Relaxed structures from a DFT study of Co at the Σ7 (321)[-111] symmetric tilt grain boundary in bcc W

They can include metastable forms and reference structures, such as a clean host or a free molecule. Learned potentials proposed many of the starting structures, and made any amorphous part.

A periodic cell (CoW149, net moment 1.6 μB), relaxed in r2SCAN with the first 20 atoms held:
150
Lattice="7.3185 6.8458 0 -6.4037 6.8458 0 0 0 25.9923" pbc="T T T"
W 0.449 1.199 0.609
W -3.21 8.045 0.609
W -0.466 8.045 0.609
W 2.279 8.045 0.609
W 5.023 8.045 0.609
W -3.27 3.723 1.105
W -0.526 3.723 1.105
W 2.218 3.723 1.105
W -1.441 10.569 1.105
W 1.303 10.569 1.105
W -4.956 8.118 24.26
W -2.211 8.118 24.26
W 0.534 8.118 24.26
W 3.278 8.118 24.26
W 6.022 8.118 24.26
W -4.142 5.716 25.335
W -1.397 5.716 25.335
W 1.347 5.716 25.335
W 4.092 5.716 25.335
W 0.432 12.562 25.335
W -4.155 6.082 2.159
W -1.41 6.082 2.158
W 1.334 6.082 2.16
W 4.079 6.083 2.158
W 0.419 12.929 2.158
W -1.4 1.726 3.025
W 1.344 1.726 3.025
W -2.315 8.571 3.024
W 0.43 8.571 3.025
W 3.174 8.57 3.025
W -2.327 4.136 3.787
W 0.417 4.136 3.787
W 3.162 4.136 3.79
W -0.498 10.981 3.785
W 2.246 10.981 3.787
W -5.992 6.58 4.683
W -3.246 6.581 4.682
W -0.5 6.58 4.685
W 2.244 6.58 4.685
W 4.987 6.581 4.686
W -0.499 2.188 5.532
W 2.246 2.188 5.53
W -1.412 9.033 5.531
W 1.333 9.032 5.532
W 4.075 9.032 5.533
W -1.412 4.616 6.35
W -4.159 4.616 6.351
W 1.336 4.618 6.359
W 4.079 4.617 6.351
W 0.416 11.463 6.35
W -5.068 7.073 7.213
W -2.321 7.072 7.211
W 0.427 7.07 7.214
W 3.17 7.069 7.223
W 5.91 7.071 7.217
W -2.321 2.66 8.097
W 0.426 2.667 8.091
W -3.232 9.513 8.089
W -0.483 9.51 8.092
W 2.259 9.508 8.095
W -3.245 5.089 8.87
W -0.491 5.089 8.871
W 2.258 5.089 8.889
W 4.988 5.089 8.89
W 1.323 11.934 8.88
W -4.139 7.567 9.744
W -1.386 7.566 9.74
W -0.481 0.72 9.758
W 1.367 7.558 9.761
W 4.096 7.554 9.772
W -1.368 3.121 10.716
W 1.377 3.123 10.719
W -2.286 9.96 10.698
W 0.461 9.958 10.725
W 3.209 9.964 10.73
W -5.12 5.547 11.288
W -2.362 5.549 11.273
W 5.841 5.531 11.315
W 0.387 5.555 11.28
W 3.152 5.536 11.384
W 0.485 1.131 12.337
W -3.18 7.964 12.32
W -0.429 7.965 12.344
W 2.333 7.961 12.363
W 5.076 7.958 12.38
W -4.103 5.678 13.612
W -1.37 5.671 13.612
W 1.417 5.656 13.612
W 0.433 12.538 13.621
Co 4.146 5.738 13.658
W -1.294 10.058 13.965
W -0.377 3.162 14.098
W 2.376 3.184 14.067
W 1.437 10.006 14.075
W 4.185 9.989 14.092
W 0.5 0.796 15.145
W -3.155 7.649 15.13
W -0.414 7.636 15.131
W 2.346 7.624 15.131
W 5.07 7.627 15.125
W 3.243 5.137 15.949
W -2.255 5.135 16.009
W 0.49 5.136 16.005
W -0.453 11.993 15.982
W 2.312 11.985 16.001
W -2.243 9.584 16.742
W 0.5 9.571 16.74
W -1.332 2.723 16.769
W 1.42 2.729 16.759
W 3.244 9.568 16.761
W 1.424 7.116 17.649
W -4.066 7.122 17.656
W -1.324 7.127 17.653
W 4.161 7.114 17.652
W 6.909 7.119 17.657
W -3.161 4.664 18.506
W -0.414 4.662 18.503
W 2.33 4.661 18.506
W -1.333 11.507 18.494
W 1.408 11.509 18.496
W 0.499 2.229 19.325
W -3.158 9.076 19.319
W -0.415 9.075 19.317
W 2.326 9.075 19.321
W 5.072 9.072 19.323
W -4.994 6.614 20.186
W -2.25 6.614 20.183
W 0.493 6.615 20.185
W 3.239 6.613 20.182
W 5.982 6.613 20.186
W -1.341 4.17 21.066
W 1.404 4.169 21.061
W 4.149 4.169 21.064
W 0.488 11.016 21.065
W 3.231 11.015 21.063
W -0.415 1.743 21.844
W -4.074 8.588 21.844
W -1.331 8.589 21.843
W 1.414 8.588 21.843
W 4.158 8.588 21.845
W -3.183 6.104 22.726
W -0.438 6.104 22.723
W 2.306 6.104 22.726
W 5.05 6.106 22.724
W 1.391 12.95 22.725
W -2.295 3.707 23.696
W 0.45 3.707 23.698
W 3.194 3.708 23.694
W -0.466 10.552 23.698
W 2.278 10.553 23.697

A periodic cell (CoW150, net moment 0.5 μB), relaxed in r2SCAN with the first 20 atoms held:
151
Lattice="7.3185 6.8458 0 -6.4037 6.8458 0 0 0 25.9923" pbc="T T T"
W 0.449 1.199 0.609
W -3.21 8.045 0.609
W -0.466 8.045 0.609
W 2.279 8.045 0.609
W 5.023 8.045 0.609
W -3.27 3.723 1.105
W -0.526 3.723 1.105
W 2.218 3.723 1.105
W -1.441 10.569 1.105
W 1.303 10.569 1.105
W -4.956 8.118 24.26
W -2.211 8.118 24.26
W 0.534 8.118 24.26
W 3.278 8.118 24.26
W 6.022 8.118 24.26
W -4.142 5.716 25.335
W -1.397 5.716 25.335
W 1.347 5.716 25.335
W 4.092 5.716 25.335
W 0.432 12.562 25.335
W -4.148 6.088 2.144
W -1.402 6.09 2.145
W 1.342 6.089 2.143
W 4.087 6.088 2.142
W 0.427 12.934 2.143
W -1.392 1.735 3.005
W 1.355 1.735 3.006
W -2.305 8.582 3.006
W 0.439 8.583 3.007
W 3.181 8.581 3.005
W -2.318 4.148 3.758
W 0.428 4.149 3.761
W 3.173 4.149 3.763
W -0.487 10.995 3.766
W 2.256 10.995 3.765
W -5.976 6.596 4.656
W -3.231 6.598 4.658
W -0.488 6.6 4.655
W 2.257 6.598 4.653
W 5.003 6.595 4.655
W -0.479 2.206 5.49
W 2.268 2.206 5.493
W -1.394 9.055 5.501
W 1.345 9.056 5.501
W 4.089 9.053 5.494
W -4.141 4.644 6.313
W -1.393 4.641 6.303
W 1.356 4.641 6.308
W 4.099 4.64 6.316
W 0.438 11.485 6.322
W -5.042 7.096 7.177
W -2.3 7.1 7.179
W 0.445 7.106 7.171
W 3.188 7.097 7.17
W 5.935 7.088 7.169
W -2.309 2.685 7.998
W 0.467 2.684 8.018
W -3.196 9.537 8.039
W -0.468 9.547 8.062
W 2.272 9.544 8.052
W -3.215 5.123 8.828
W -0.466 5.131 8.794
W 2.284 5.125 8.815
W 5.025 5.121 8.838
W 1.366 11.962 8.845
W -0.438 0.744 9.7
W -4.096 7.589 9.722
W -1.368 7.604 9.724
W 1.384 7.632 9.703
W 4.119 7.597 9.699
W -1.385 3.127 10.464
W 1.472 3.151 10.598
W -2.236 9.999 10.694
W 0.489 10.012 10.707
W 3.221 9.998 10.669
W 3.158 5.609 11.233
W 0.448 5.66 11.188
W -2.298 5.543 11.264
W -5.064 5.588 11.264
W 5.897 5.612 11.259
W 0.525 1.164 12.32
W -3.143 7.971 12.331
W -0.398 7.988 12.348
W 2.357 8.001 12.331
W 5.109 8.035 12.33
Co -0.248 3.706 12.379
W 1.373 5.627 13.61
W -4.096 5.657 13.624
W 4.113 5.659 13.597
W 0.468 12.502 13.608
W -1.372 5.686 13.658
W 2.29 3.117 14.133
W -1.353 9.976 14.114
W 1.413 9.969 14.119
W 4.141 9.964 14.17
W -0.487 3.093 14.507
W 0.469 0.723 15.208
W -3.195 7.61 15.176
W -0.444 7.615 15.169
W 2.293 7.596 15.156
W 5.03 7.582 15.186
W 3.203 5.1 16.021
W -0.454 11.949 16.022
W 2.296 11.951 16.034
W -2.291 5.118 16.073
W 0.471 5.122 16.064
W -2.272 9.542 16.794
W 0.472 9.546 16.789
W 3.205 9.535 16.803
W -1.379 2.674 16.897
W 1.407 2.682 16.851
W -4.094 7.089 17.705
W -1.349 7.098 17.697
W 1.397 7.095 17.693
W 4.13 7.078 17.695
W 6.881 7.074 17.711
W 2.311 4.637 18.543
W -1.353 11.479 18.534
W 1.391 11.477 18.539
W -3.188 4.637 18.556
W -0.437 4.64 18.563
W 0.482 2.202 19.374
W 2.304 9.049 19.355
W 5.046 9.045 19.374
W -3.172 9.05 19.364
W -0.436 9.053 19.351
W -5.012 6.592 20.22
W -2.267 6.595 20.219
W 0.478 6.595 20.217
W 3.22 6.591 20.216
W 5.964 6.588 20.22
W -1.355 4.153 21.103
W 1.392 4.153 21.097
W 4.134 4.152 21.093
W 0.474 10.998 21.092
W 3.217 10.998 21.098
W -0.425 1.727 21.867
W -4.082 8.574 21.865
W -1.337 8.574 21.864
W 1.404 8.574 21.861
W 4.146 8.573 21.867
W -3.193 6.093 22.746
W -0.447 6.093 22.746
W 2.297 6.092 22.746
W 5.041 6.092 22.745
W 1.381 12.938 22.746
W -2.3 3.701 23.72
W 0.446 3.7 23.721
W 3.19 3.7 23.719
W -0.47 10.546 23.718
W 2.273 10.546 23.72

A periodic cell (CoW149, net moment 1.9 μB), relaxed in r2SCAN with the first 20 atoms held:
150
Lattice="7.3185 6.8458 0 -6.4037 6.8458 0 0 0 25.9923" pbc="T T T"
W 0.449 1.199 0.609
W -3.21 8.045 0.609
W -0.466 8.045 0.609
W 2.279 8.045 0.609
W 5.023 8.045 0.609
W -3.27 3.723 1.105
W -0.526 3.723 1.105
W 2.218 3.723 1.105
W -1.441 10.569 1.105
W 1.303 10.569 1.105
W -4.956 8.118 24.26
W -2.211 8.118 24.26
W 0.534 8.118 24.26
W 3.278 8.118 24.26
W 6.022 8.118 24.26
W -4.142 5.716 25.335
W -1.397 5.716 25.335
W 1.347 5.716 25.335
W 4.092 5.716 25.335
W 0.432 12.562 25.335
W -4.159 6.094 2.158
W -1.415 6.093 2.16
W 1.33 6.094 2.158
W 4.074 6.094 2.159
W 0.415 12.939 2.159
W -1.405 1.744 3.023
W 1.34 1.743 3.024
W -2.32 8.591 3.024
W 0.424 8.591 3.024
W 3.169 8.59 3.023
W -2.334 4.158 3.785
W 0.411 4.156 3.787
W 3.156 4.157 3.787
W -0.503 11.004 3.786
W 2.24 11.003 3.787
W -5.997 6.609 4.683
W -3.254 6.608 4.684
W -0.508 6.61 4.683
W 2.236 6.608 4.684
W 4.98 6.608 4.684
W -0.505 2.223 5.529
W 2.239 2.222 5.534
W -1.422 9.068 5.534
W 1.323 9.068 5.531
W 4.067 9.065 5.531
W -4.167 4.658 6.347
W -1.421 4.655 6.346
W 1.326 4.656 6.348
W 4.068 4.653 6.35
W 0.402 11.502 6.356
W -5.074 7.118 7.213
W -2.332 7.122 7.213
W 0.413 7.117 7.211
W 3.159 7.113 7.216
W 5.904 7.113 7.212
W -2.327 2.712 8.087
W 0.419 2.714 8.095
W -3.242 9.569 8.108
W -0.495 9.558 8.105
W 2.249 9.556 8.093
W -3.251 5.137 8.859
W -0.506 5.141 8.856
W 2.235 5.132 8.882
W 4.953 5.143 8.889
W 1.312 11.985 8.873
W -0.478 0.786 9.748
W -4.142 7.637 9.75
W 1.367 7.61 9.748
W -1.404 7.632 9.751
W 4.095 7.613 9.758
W -1.366 3.172 10.732
W 0.451 10.018 10.732
W 3.197 10.007 10.724
W 1.393 3.201 10.757
W -2.293 10.063 10.807
W 0.39 5.61 11.236
Co 3.11 5.676 11.196
W -5.108 5.599 11.262
W -2.374 5.601 11.252
W 5.823 5.599 11.276
W 0.475 1.125 12.347
W -0.421 7.966 12.335
W 2.314 7.953 12.325
W 5.041 7.973 12.333
W -3.179 7.982 12.352
W 1.427 5.601 13.537
W 4.127 5.556 13.499
W -4.098 5.621 13.596
W -1.336 5.615 13.577
W 0.48 12.465 13.59
W -0.385 3.098 14.097
W 2.354 3.092 14.104
W 1.453 9.948 14.092
W -1.303 9.952 14.081
W 4.191 9.952 14.098
W 0.502 0.728 15.143
W -3.147 7.573 15.146
W -0.399 7.571 15.13
W 2.341 7.57 15.117
W 5.07 7.559 15.116
W -2.246 5.088 15.998
W 0.5 5.089 15.983
W 3.249 5.088 15.96
W -0.426 11.933 15.991
W 2.324 11.935 16.005
W -1.325 2.674 16.76
W 1.422 2.678 16.768
W -2.236 9.522 16.761
W 0.507 9.52 16.759
W 3.253 9.518 16.759
W 1.43 7.071 17.647
W 4.169 7.072 17.648
W -4.062 7.077 17.662
W -1.314 7.075 17.656
W 6.912 7.076 17.656
W -3.152 4.622 18.504
W -0.407 4.624 18.5
W 2.337 4.624 18.499
W -1.326 11.47 18.499
W 1.42 11.468 18.503
W 0.503 2.194 19.324
W -3.154 9.042 19.324
W -0.409 9.039 19.322
W 2.334 9.038 19.321
W 5.078 9.04 19.321
W -4.991 6.585 20.186
W -2.245 6.584 20.186
W 0.499 6.584 20.184
W 3.243 6.584 20.182
W 5.986 6.584 20.185
W -1.337 4.146 21.066
W 1.408 4.147 21.064
W 4.153 4.146 21.066
W 0.492 10.992 21.066
W 3.237 10.992 21.065
W -0.413 1.722 21.844
W -4.072 8.568 21.844
W -1.327 8.568 21.844
W 1.417 8.568 21.844
W 4.161 8.567 21.844
W -3.182 6.091 22.727
W -0.436 6.091 22.727
W 2.307 6.091 22.727
W 5.051 6.092 22.727
W 1.392 12.937 22.728
W -2.293 3.7 23.7
W 0.451 3.7 23.701
W 3.196 3.7 23.699
W -0.464 10.546 23.701
W 2.281 10.546 23.701

A periodic cell (CoW149, net moment 2.1 μB), relaxed in r2SCAN with the first 20 atoms held:
150
Lattice="7.3185 6.8458 0 -6.4037 6.8458 0 0 0 25.9923" pbc="T T T"
W 0.449 1.199 0.609
W -3.21 8.045 0.609
W -0.466 8.045 0.609
W 2.279 8.045 0.609
W 5.023 8.045 0.609
W -3.27 3.723 1.105
W -0.526 3.723 1.105
W 2.218 3.723 1.105
W -1.441 10.569 1.105
W 1.303 10.569 1.105
W -4.956 8.118 24.26
W -2.211 8.118 24.26
W 0.534 8.118 24.26
W 3.278 8.118 24.26
W 6.022 8.118 24.26
W -4.142 5.716 25.335
W -1.397 5.716 25.335
W 1.347 5.716 25.335
W 4.092 5.716 25.335
W 0.432 12.562 25.335
W -4.154 6.087 2.156
W -1.41 6.087 2.156
W 1.334 6.088 2.156
W 4.079 6.087 2.156
W 0.42 12.933 2.156
W -1.4 1.733 3.021
W 1.344 1.734 3.022
W -2.316 8.579 3.022
W 0.429 8.58 3.021
W 3.173 8.579 3.021
W -2.328 4.146 3.783
W 0.417 4.146 3.783
W 3.161 4.145 3.783
W -0.499 10.991 3.783
W 2.246 10.992 3.784
W -5.991 6.594 4.68
W -3.246 6.594 4.681
W -0.503 6.594 4.68
W 2.242 6.594 4.679
W 4.987 6.593 4.679
W -0.498 2.203 5.526
W 2.246 2.203 5.528
W -1.414 9.049 5.527
W 1.33 9.049 5.526
W 4.075 9.049 5.526
W -4.157 4.635 6.345
W -1.413 4.635 6.345
W 1.332 4.635 6.344
W 4.076 4.634 6.345
W 0.417 11.48 6.347
W -5.065 7.092 7.209
W -2.322 7.093 7.211
W 0.421 7.094 7.21
W 3.167 7.093 7.206
W 5.913 7.092 7.206
W -2.317 2.688 8.085
W 0.428 2.687 8.087
W -3.233 9.533 8.092
W -0.49 9.532 8.09
W 2.258 9.534 8.086
W -3.239 5.114 8.87
W -0.497 5.112 8.862
W 2.246 5.111 8.865
W 4.991 5.111 8.863
W 1.335 11.958 8.864
W -0.474 0.745 9.741
W 1.355 7.594 9.743
W 4.099 7.593 9.741
W -4.136 7.597 9.754
W -1.396 7.596 9.759
W -1.363 3.144 10.713
W 1.384 3.136 10.73
W -2.278 9.977 10.739
W 0.469 9.993 10.717
W 3.213 9.989 10.717
W -5.096 5.578 11.287
W -2.363 5.572 11.279
W 0.375 5.578 11.273
W 3.124 5.569 11.272
W 5.873 5.576 11.267
W 0.484 1.131 12.342
W 2.321 7.977 12.341
W 5.055 7.973 12.343
W -3.17 7.982 12.43
W -0.416 7.98 12.352
W 1.376 5.639 13.616
W 4.132 5.644 13.609
W -4.097 5.67 13.638
W -1.368 5.665 13.628
W 0.47 12.483 13.613
W -0.383 3.131 14.101
W 2.359 3.131 14.081
W -1.335 9.956 14.128
W 1.439 9.98 14.103
W 4.182 9.985 14.097
W 0.518 0.751 15.136
W 2.325 7.607 15.148
W 5.074 7.61 15.143
Co -3.157 7.593 15.177
W -0.431 7.61 15.152
W -2.268 5.122 16.012
W 0.482 5.119 16.016
W 3.232 5.111 16.014
W -0.427 11.96 16.016
W 2.323 11.97 16.022
W 1.439 2.675 16.743
W -2.249 9.534 16.748
W -1.323 2.697 16.769
W 0.502 9.546 16.772
W 3.244 9.545 16.772
W -1.346 7.104 17.646
W -4.066 7.098 17.665
W 1.418 7.098 17.666
W 4.167 7.097 17.666
W 6.912 7.101 17.661
W -3.159 4.643 18.513
W -0.41 4.636 18.505
W 2.331 4.641 18.51
W -1.329 11.49 18.514
W 1.413 11.486 18.514
W 0.501 2.212 19.33
W -3.159 9.057 19.323
W -0.417 9.055 19.329
W 2.33 9.055 19.331
W 5.075 9.058 19.329
W -4.994 6.6 20.19
W -2.248 6.596 20.192
W 0.488 6.599 20.184
W 3.238 6.599 20.191
W 5.984 6.599 20.191
W -1.341 4.158 21.071
W 1.403 4.158 21.071
W 4.147 4.157 21.07
W 0.489 11.003 21.072
W 3.233 11.004 21.07
W -0.415 1.731 21.847
W -4.074 8.577 21.846
W -1.33 8.578 21.847
W 1.415 8.577 21.848
W 4.16 8.577 21.847
W -3.184 6.098 22.729
W -0.438 6.098 22.73
W 2.304 6.098 22.728
W 5.049 6.097 22.73
W 1.39 12.942 22.731
W -2.295 3.704 23.701
W 0.45 3.703 23.701
W 3.194 3.703 23.702
W -0.466 10.549 23.702
W 2.279 10.548 23.703

A periodic cell (CoW149, net moment 2 μB), relaxed in r2SCAN with the first 20 atoms held:
150
Lattice="7.3185 6.8458 0 -6.4037 6.8458 0 0 0 25.9923" pbc="T T T"
W 0.449 1.199 0.609
W -3.21 8.045 0.609
W -0.466 8.045 0.609
W 2.279 8.045 0.609
W 5.023 8.045 0.609
W -3.27 3.723 1.105
W -0.526 3.723 1.105
W 2.218 3.723 1.105
W -1.441 10.569 1.105
W 1.303 10.569 1.105
W -4.956 8.118 24.26
W -2.211 8.118 24.26
W 0.534 8.118 24.26
W 3.278 8.118 24.26
W 6.022 8.118 24.26
W -4.142 5.716 25.335
W -1.397 5.716 25.335
W 1.347 5.716 25.335
W 4.092 5.716 25.335
W 0.432 12.562 25.335
W -4.159 6.087 2.156
W -1.414 6.087 2.158
W 1.33 6.087 2.157
W 4.075 6.087 2.158
W 0.415 12.932 2.157
W -1.404 1.732 3.023
W 1.34 1.732 3.021
W -2.32 8.578 3.023
W 0.425 8.578 3.022
W 3.169 8.578 3.022
W -2.334 4.144 3.783
W 0.411 4.144 3.783
W 3.155 4.144 3.784
W -0.504 10.99 3.784
W 2.24 10.989 3.783
W -5.997 6.591 4.679
W -3.254 6.592 4.681
W -0.509 6.592 4.681
W 2.234 6.592 4.682
W 4.979 6.591 4.68
W -0.506 2.199 5.527
W 2.238 2.2 5.53
W -1.422 9.046 5.528
W 1.322 9.046 5.528
W 4.068 9.046 5.527
W -4.166 4.631 6.346
W -1.419 4.631 6.347
W 1.322 4.632 6.345
W 4.067 4.631 6.347
W 0.407 11.478 6.344
W -5.075 7.089 7.208
W -2.329 7.089 7.21
W 0.409 7.091 7.216
W 3.157 7.089 7.208
W 5.904 7.089 7.209
W -2.326 2.684 8.087
W 0.419 2.683 8.093
W -3.244 9.53 8.093
W -0.501 9.527 8.096
W 2.246 9.529 8.087
W -3.251 5.108 8.861
W -0.506 5.105 8.869
W 2.235 5.105 8.866
W 4.977 5.108 8.863
W 1.318 11.95 8.859
W -0.485 0.744 9.745
W -4.143 7.598 9.749
W 1.343 7.586 9.745
W 4.087 7.59 9.744
W -1.421 7.594 9.769
W -1.381 3.144 10.722
W 1.376 3.121 10.741
W 0.45 9.98 10.725
W 3.196 9.98 10.717
W -2.292 9.963 10.756
W -5.116 5.579 11.258
W -2.385 5.577 11.261
W 0.367 5.576 11.273
W 3.113 5.554 11.271
W 5.86 5.563 11.263
W 0.48 1.117 12.339
Co -3.205 7.961 12.315
W 2.293 7.97 12.345
W 5.053 7.969 12.344
W -0.452 7.971 12.352
W -4.105 5.649 13.597
W -1.356 5.652 13.595
W 1.384 5.653 13.612
W 4.135 5.651 13.602
W 0.473 12.495 13.6
W 2.36 3.13 14.035
W -0.368 3.132 14.079
W -1.273 9.986 14.087
W 1.46 9.979 14.1
W 4.201 9.984 14.091
W 0.512 0.765 15.141
W -3.143 7.633 15.064
W -0.396 7.611 15.145
W 5.084 7.613 15.148
W 2.347 7.613 15.151
W -2.246 5.123 16.004
W 0.496 5.113 16.007
W 3.24 5.112 16.003
W -0.418 11.963 16.01
W 2.333 11.969 15.996
W 1.429 2.702 16.747
W -1.317 2.706 16.766
W -2.237 9.544 16.752
W 0.513 9.553 16.768
W 3.257 9.553 16.772
W -4.061 7.107 17.648
W -1.323 7.106 17.649
W 1.43 7.101 17.665
W 4.174 7.102 17.666
W 6.919 7.103 17.662
W -3.15 4.649 18.503
W -0.406 4.646 18.508
W 2.339 4.645 18.506
W -1.324 11.491 18.508
W 1.423 11.494 18.509
W 0.507 2.215 19.325
W -3.153 9.06 19.32
W -0.41 9.06 19.325
W 2.337 9.062 19.328
W 5.082 9.062 19.328
W -4.987 6.603 20.185
W -2.245 6.603 20.187
W 0.498 6.602 20.187
W 3.244 6.602 20.191
W 5.989 6.603 20.191
W -1.336 4.161 21.068
W 1.409 4.16 21.069
W 4.153 4.159 21.068
W 0.494 11.006 21.066
W 3.239 11.007 21.068
W -0.411 1.734 21.846
W -4.071 8.579 21.846
W -1.327 8.58 21.846
W 1.417 8.58 21.847
W 4.163 8.581 21.847
W -3.18 6.1 22.726
W -0.436 6.099 22.728
W 2.308 6.099 22.728
W 5.053 6.099 22.728
W 1.394 12.945 22.727
W -2.293 3.705 23.7
W 0.452 3.704 23.702
W 3.196 3.704 23.702
W -0.464 10.55 23.703
W 2.28 10.55 23.7

A periodic cell (CoW149, net moment 2.2 μB), relaxed in r2SCAN with the first 20 atoms held:
150
Lattice="7.3185 6.8458 0 -6.4037 6.8458 0 0 0 25.9923" pbc="T T T"
W 0.449 1.199 0.609
W -3.21 8.045 0.609
W -0.466 8.045 0.609
W 2.279 8.045 0.609
W 5.023 8.045 0.609
W -3.27 3.723 1.105
W -0.526 3.723 1.105
W 2.218 3.723 1.105
W -1.441 10.569 1.105
W 1.303 10.569 1.105
W -4.956 8.118 24.26
W -2.211 8.118 24.26
W 0.534 8.118 24.26
W 3.278 8.118 24.26
W 6.022 8.118 24.26
W -4.142 5.716 25.335
W -1.397 5.716 25.335
W 1.347 5.716 25.335
W 4.092 5.716 25.335
W 0.432 12.562 25.335
W -4.155 6.085 2.156
W -1.411 6.084 2.156
W 1.333 6.085 2.157
W 4.078 6.085 2.155
W 0.419 12.931 2.156
W -1.401 1.73 3.022
W 1.343 1.73 3.022
W -2.315 8.576 3.021
W 0.429 8.576 3.022
W 3.173 8.576 3.022
W -2.328 4.142 3.783
W 0.416 4.141 3.784
W 3.161 4.141 3.783
W -0.499 10.987 3.783
W 2.246 10.988 3.783
W -5.991 6.589 4.679
W -3.246 6.589 4.679
W -0.502 6.588 4.68
W 2.242 6.588 4.68
W 4.986 6.588 4.68
W -0.499 2.197 5.526
W 2.245 2.197 5.526
W -1.414 9.042 5.526
W 1.331 9.042 5.526
W 4.075 9.043 5.526
W -4.158 4.628 6.344
W -1.412 4.627 6.347
W 1.332 4.627 6.347
W 4.076 4.628 6.345
W 0.416 11.473 6.345
W -5.067 7.085 7.207
W -2.322 7.084 7.207
W 0.423 7.084 7.208
W 3.167 7.083 7.209
W 5.911 7.085 7.208
W -2.319 2.678 8.088
W 0.426 2.679 8.087
W -3.233 9.524 8.085
W -0.487 9.523 8.086
W 2.257 9.522 8.087
W -3.242 5.103 8.864
W -0.495 5.102 8.868
W 2.248 5.102 8.87
W 4.989 5.102 8.869
W 1.331 11.948 8.864
W -0.478 0.737 9.747
W -4.136 7.582 9.743
W -1.389 7.58 9.744
W 1.358 7.577 9.748
W 4.098 7.58 9.75
W -1.366 3.132 10.719
W 1.378 3.134 10.715
W -2.279 9.975 10.713
W 0.462 9.977 10.714
W 3.21 9.977 10.72
W -5.11 5.562 11.272
W -2.363 5.562 11.274
W 0.386 5.562 11.287
W 3.133 5.559 11.303
W 5.86 5.552 11.282
W 0.478 1.123 12.339
W -3.178 7.973 12.343
W -0.433 7.968 12.347
W 2.312 7.977 12.349
W 5.046 7.954 12.358
W -4.11 5.659 13.614
W -1.357 5.659 13.618
W 1.395 5.655 13.647
W 0.461 12.509 13.618
W 4.114 5.662 13.655
W -0.385 3.13 14.103
W 2.349 3.138 14.089
W -1.302 9.977 14.11
W 1.445 9.981 14.096
W 4.186 9.985 14.103
W 0.503 0.773 15.149
W -3.159 7.62 15.158
W -0.409 7.615 15.159
W 2.33 7.611 15.155
W 5.063 7.61 15.168
W -2.258 5.123 16.018
W 0.493 5.124 16.029
Co 3.204 5.126 16.04
W -0.436 11.969 16.006
W 2.315 11.967 16.018
W -2.244 9.578 16.749
W -1.326 2.71 16.772
W 1.436 2.739 16.761
W 0.499 9.558 16.771
W 3.242 9.553 16.776
W -4.069 7.11 17.668
W -1.326 7.108 17.672
W 1.435 7.091 17.66
W 4.162 7.098 17.659
W 6.91 7.112 17.664
W -3.158 4.649 18.516
W 2.331 4.648 18.513
W -0.412 4.653 18.517
W -1.348 11.502 18.483
W 1.413 11.496 18.513
W 0.5 2.218 19.33
W -3.158 9.07 19.325
W -0.411 9.061 19.324
W 2.328 9.065 19.332
W 5.073 9.065 19.333
W -4.995 6.605 20.192
W -2.25 6.608 20.194
W 0.493 6.604 20.195
W 3.239 6.603 20.189
W 5.983 6.602 20.193
W -1.341 4.162 21.073
W 1.403 4.164 21.073
W 4.149 4.161 21.072
W 0.482 11.011 21.062
W 3.233 11.009 21.074
W -0.415 1.738 21.848
W -4.074 8.582 21.847
W -1.33 8.584 21.848
W 1.415 8.583 21.849
W 4.158 8.581 21.847
W -3.184 6.1 22.729
W -0.439 6.102 22.73
W 2.306 6.099 22.729
W 5.05 6.101 22.728
W 1.391 12.945 22.73
W -2.296 3.705 23.705
W 0.448 3.704 23.702
W 3.195 3.704 23.703
W -0.465 10.551 23.705
W 2.278 10.55 23.699
